Relaxed structures: P4/nmm SnO(001) on F-43m BN(110)

2 cells of SnO(001) on 3 of BN(110), with [100] along [001]; the film is strained by +0.9% and −4.9% in the plane and +1.9% along its normal. The learned potential PET-MAD placed the film on the substrate, for up to three pairs of terminations. DFT then relaxed up to 6 Å on each side of the interface, with the rest of the substrate held and the rest of the film rigid, and the same atoms of each slab alone.

The interface (33 B, 33 N, 20 O and 20 Sn atoms), relaxed in r2SCAN+rVV10:
106
Lattice="0 3.6106 0 -7.6592 0 0 0 0 50.4" pbc="T T F"
N -6.383 2.765 6.928
N -3.83 2.765 6.928
N -1.277 2.765 6.928
B -5.107 3.421 7.147
B -2.554 3.421 7.147
B -0.001 3.421 7.147
N -5.106 0.923 8.169
N -2.553 0.923 8.169
N 0 0.923 8.169
B -6.383 1.801 8.151
B -3.83 1.801 8.151
B -1.277 1.801 8.151
N -6.383 2.706 9.476
N -3.83 2.706 9.476
N -1.277 2.706 9.476
B -5.106 3.607 9.492
B -2.553 3.607 9.492
B 0 3.607 9.492
N -5.106 0.903 10.744
N -2.553 0.903 10.744
N 0 0.903 10.744
B -6.383 1.805 10.744
B -3.83 1.805 10.744
B -1.276 1.805 10.744
B -5.106 0 12.021
B -2.553 0 12.021
B 0 0 12.021
N -6.383 2.708 12.021
N -3.83 2.708 12.021
N -1.276 2.708 12.021
N -5.106 0.903 13.297
N -2.553 0.903 13.297
N 0 0.903 13.297
B -6.383 1.805 13.297
B -3.83 1.805 13.297
B -1.276 1.805 13.297
B -5.106 0 14.574
B -2.553 0 14.574
B 0 0 14.574
N -6.383 2.708 14.574
N -3.83 2.708 14.574
N -1.276 2.708 14.574
N -5.106 0.903 15.85
N -2.553 0.903 15.85
N 0 0.903 15.85
B -6.383 1.805 15.85
B -3.83 1.805 15.85
B -1.276 1.805 15.85
B -2.542 0.003 17.129
B -0.008 0.004 17.13
N -6.383 2.703 17.121
N -3.826 2.704 17.12
N -1.275 2.712 17.13
B -5.105 3.592 17.101
N -5.109 0.897 18.419
N -2.555 0.922 18.416
N -0.003 0.924 18.417
B -6.394 1.79 18.415
B -3.822 1.79 18.414
B -1.28 1.83 18.458
B -5.108 3.387 19.427
B -2.556 3.556 19.624
B -0.004 3.556 19.623
N -6.372 2.726 19.662
N -3.846 2.725 19.663
N -1.28 2.764 19.701
Sn -7.178 1.228 21.533
Sn -3.04 1.231 21.533
O -5.109 1.11 22.357
O -7.061 2.894 22.77
O -3.155 2.897 22.773
O -1.279 1.134 22.855
Sn -5.109 2.932 23.712
Sn -1.277 2.933 24.007
Sn -7.02 1.131 26.434
Sn -3.19 1.131 26.434
O -5.104 1.132 27.556
O -1.275 1.132 27.556
O -7.019 2.936 27.663
O -3.189 2.936 27.663
Sn -5.104 2.937 28.787
Sn -1.274 2.937 28.787
Sn -7.02 1.131 31.298
Sn -3.19 1.131 31.298
O -5.104 1.132 32.42
O -1.275 1.132 32.42
O -7.019 2.936 32.527
O -3.189 2.936 32.527
Sn -5.104 2.937 33.651
Sn -1.274 2.937 33.651
Sn -7.02 1.131 36.162
Sn -3.19 1.131 36.162
O -5.104 1.132 37.284
O -1.275 1.132 37.284
O -7.019 2.936 37.391
O -3.189 2.936 37.391
Sn -5.104 2.937 38.515
Sn -1.274 2.937 38.515
Sn -7.025 1.135 41.154
Sn -3.195 1.135 41.154
O -5.111 1.136 42.27
O -1.281 1.136 42.27
O -7.026 2.941 42.389
O -3.196 2.941 42.389
Sn -5.11 2.941 43.518
Sn -1.28 2.941 43.518

The strained slab of P4/nmm SnO(001) alone (20 O and 20 Sn atoms), relaxed in r2SCAN+rVV10:
40
Lattice="0 3.6106 0 -7.6592 0 0 0 0 35.84" pbc="T T F"
Sn -7.017 1.144 6.921
Sn -3.187 1.145 6.921
O -5.102 1.144 8.042
O -1.272 1.144 8.042
O -7.017 2.95 8.162
O -3.187 2.95 8.162
Sn -5.102 2.95 9.28
Sn -1.272 2.95 9.28
Sn -7.013 1.142 11.883
Sn -3.183 1.142 11.883
O -5.097 1.144 13.005
O -1.268 1.144 13.005
O -7.012 2.947 13.112
O -3.182 2.947 13.112
Sn -5.097 2.948 14.235
Sn -1.267 2.948 14.235
Sn -7.013 1.142 16.746
Sn -3.183 1.142 16.746
O -5.097 1.144 17.868
O -1.268 1.144 17.868
O -7.012 2.947 17.975
O -3.182 2.947 17.975
Sn -5.097 2.948 19.099
Sn -1.267 2.948 19.099
Sn -7.013 1.142 21.61
Sn -3.183 1.142 21.61
O -5.097 1.144 22.732
O -1.268 1.144 22.732
O -7.012 2.947 22.839
O -3.182 2.947 22.839
Sn -5.097 2.948 23.963
Sn -1.267 2.948 23.963
Sn -7.018 1.147 26.602
Sn -3.188 1.147 26.602
O -5.104 1.148 27.719
O -1.274 1.148 27.719
O -7.019 2.953 27.837
O -3.189 2.953 27.837
Sn -5.103 2.952 28.966
Sn -1.273 2.952 28.966
